Relaxed surfaces of Nb3Se2 (I4/mmm)

Miller indices refer to the conventional cell with roughly a = 3.4 Å, c = 18.1 Å. A slab's termination, or an adsorbate's site, needn't be the most stable one. Unless it was free, the lattice is the bulk crystal's, which may come from another functional.

A (001) slab (3 Nb and 2 Se atoms), relaxed in RPBE:
5
Lattice="3.4003 0 0 0 3.4003 0 0 0 20.3634" pbc="T T F"
Se 0 0 7.353
Nb 1.7 1.7 8.604
Nb 0 0 10.182
Nb 1.7 1.7 11.759
Se 0 0 13.01

A (001) slab with H added as an adsorbate (1 H, 12 Nb and 8 Se atoms), relaxed in RPBE with the first 12 atoms held:
21
Lattice="6.8006 0 0 0 6.8006 0 0 0 20.3634" pbc="T T F"
Se 0 0 6.103
Se 3.4 0 6.103
Se 0 3.4 6.103
Se 3.4 3.4 6.103
Nb 1.7 1.7 7.354
Nb 5.1 1.7 7.354
Nb 1.7 5.1 7.354
Nb 5.1 5.1 7.354
Nb 0 0 8.932
Nb 3.4 0 8.932
Nb 0 3.4 8.932
Nb 3.4 3.4 8.932
Nb 5.1 1.7 10.529
Nb 1.7 5.1 10.529
Nb 5.1 5.1 10.451
Nb 1.7 1.7 10.711
Se 3.431 3.431 11.758
Se 6.77 3.431 11.758
Se 3.431 6.77 11.758
Se 6.77 6.77 11.758
H 1.7 1.7 12.511

A (001) slab with N added as an adsorbate (1 N, 12 Nb and 8 Se atoms), relaxed in RPBE with the first 12 atoms held:
21
Lattice="6.8006 0 0 0 6.8006 0 0 0 20.3634" pbc="T T F"
Se 0 0 6.103
Se 3.4 0 6.103
Se 0 3.4 6.103
Se 3.4 3.4 6.103
Nb 1.7 1.7 7.354
Nb 5.1 1.7 7.354
Nb 1.7 5.1 7.354
Nb 5.1 5.1 7.354
Nb 0 0 8.932
Nb 3.4 0 8.932
Nb 0 3.4 8.932
Nb 3.4 3.4 8.932
Nb 5.1 5.1 10.422
Nb 5.1 1.7 10.54
Nb 1.7 5.1 10.54
Nb 1.7 1.7 10.983
Se 3.523 3.523 11.78
Se 6.678 3.523 11.78
Se 3.523 6.678 11.78
Se 6.678 6.678 11.78
N 1.7 1.7 12.751

A (001) slab (12 Nb and 8 Se atoms), relaxed in RPBE with the first 12 atoms held:
20
Lattice="6.8006 0 0 0 6.8006 0 0 0 20.3634" pbc="T T F"
Se 0 0 6.103
Se 3.4 0 6.103
Se 0 3.4 6.103
Se 3.4 3.4 6.103
Nb 1.7 1.7 7.354
Nb 5.1 1.7 7.354
Nb 1.7 5.1 7.354
Nb 5.1 5.1 7.354
Nb 0 0 8.932
Nb 3.4 0 8.932
Nb 0 3.4 8.932
Nb 3.4 3.4 8.932
Nb 1.7 1.701 10.508
Nb 5.101 1.701 10.513
Nb 1.7 5.1 10.508
Nb 5.101 5.1 10.513
Se 0.001 0 11.752
Se 3.402 0 11.756
Se 0.002 3.4 11.752
Se 3.399 3.4 11.752

A (001) slab with Cl added as an adsorbate (1 Cl, 12 Nb and 8 Se atoms), relaxed in RPBE with the first 12 atoms held:
21
Lattice="6.8006 0 0 0 6.8006 0 0 0 20.3634" pbc="T T F"
Se 0 0 6.103
Se 3.4 0 6.103
Se 0 3.4 6.103
Se 3.4 3.4 6.103
Nb 1.7 1.7 7.354
Nb 5.1 1.7 7.354
Nb 1.7 5.1 7.354
Nb 5.1 5.1 7.354
Nb 0 0 8.932
Nb 3.4 0 8.932
Nb 0 3.4 8.932
Nb 3.4 3.4 8.932
Nb 5.101 5.1 10.44
Nb 5.101 1.7 10.527
Nb 1.7 5.1 10.527
Nb 1.7 1.7 10.748
Se 3.445 3.445 11.745
Se 6.756 3.445 11.745
Se 3.445 6.756 11.745
Se 6.756 6.756 11.745
Cl 1.698 1.7 13.578

A (001) slab (6 Nb and 4 Se atoms), relaxed in r2SCAN+rVV10:
10
Lattice="3.4006 0 0 0 3.4006 0 0 0 28.7891" pbc="T T F"
Se 0 0 7.398
Nb 1.7 1.7 8.609
Nb 0 0 10.174
Nb 1.7 1.7 11.748
Se 0 0 12.949
Se 1.7 1.7 15.84
Nb 0 0 17.041
Nb 1.7 1.7 18.615
Nb 0 0 20.18
Se 1.7 1.7 21.391
